Crystal record: Rb2ScAlF4Cl4 (I4/mmm)

Rb2ScAlF4Cl4 was modelled from RbScF2Cl2 (P4/mmm; itself a constructed crystal) by replacing 50% of the Sc by Al in an ordered pattern.

How was it computed?
We optimised the atoms and lattice with plane-wave r2SCAN in VASP, keeping the symmetry. We then ran G0W0@HSE06 (VASP) on the result. For comparison we relaxed it with PBEsol (VASP).

Computing times, on virtual CPUs of a shared Intel Xeon server
Method | k-points | One run
r2SCAN (VASP) | 5×5×5 | not given
PBEsol (VASP) | 5×5×5 | not given
r2SCAN+rVV10 (VASP) | 5×5×5 | not given
SCAN+rVV10 (VASP) | 5×5×5 | not given
HSE06 (Quantum ESPRESSO) | 3×3×3 | 17 min on 16 CPUs
HSE03 (VASP) | 3×3×3 | not given
G0W0@HSE06 (VASP) | 2×2×2 | not given
evGW@r2SCAN (VASP) | 2×2×2 | not given
One run is the wall time to compute the 12-atom cell from scratch, at fixed geometry with those k-points, plus any analysis of its bands, orbitals and charges, which differs between methods. Semilocal runs correct the energies, forces and stresses of HSE03 (VASP) for a coarse k-mesh, and a single run's time leaves them out.

The G0W0@HSE06 gap is rough, as its basis and k-mesh aren't fully converged.

Where are the atoms?
The crystal is tetragonal (I4/mmm). Its primitive cell in extended XYZ format, in Å:
12
Lattice="-3.8717 3.8717 0 -3.8717 -3.8717 0 3.8717 0 8.44" pbc="T T T"
F -3.757 -1.936 4.22
F -0.114 -1.936 4.22
F -1.936 -3.757 4.22
F -1.936 -0.114 4.22
Cl -1.936 -1.936 1.889
Cl -1.936 1.936 1.75
Cl -1.936 -1.936 6.551
Cl -1.936 1.936 6.69
Al -1.936 -1.936 4.22
Sc -1.936 1.936 4.22
Rb 0 0 0
Rb -3.872 0 0

What does the calculation predict?
Property | r2SCAN | G0W0@HSE06 | PBEsol
Band gap (eV) | 4.87 | 9.01 | 4.42
Formation energy (eV/atom) | −3.038 | n/a | −2.771
Volume per atom (Å³) | 21.09 | n/a | 20.77
Bulk modulus (GPa) | 51 | n/a | 50

In r2SCAN the gap is nearly direct in this ordered cell; the valence edge is mainly Cl p; the conduction edge is mainly Sc d. evGW@r2SCAN tends to overestimate gaps. The self-consistent evGW@r2SCAN in the program VASP gives a band gap of 9.92 eV.

What is known of its stability?
At 0 K, PBEsol finds no imaginary vibration at the zone centre. Its r2SCAN energy of mixing from RbScF2Cl2 and RbAlF2Cl2 in the P4/mmm structure is −14 meV/atom.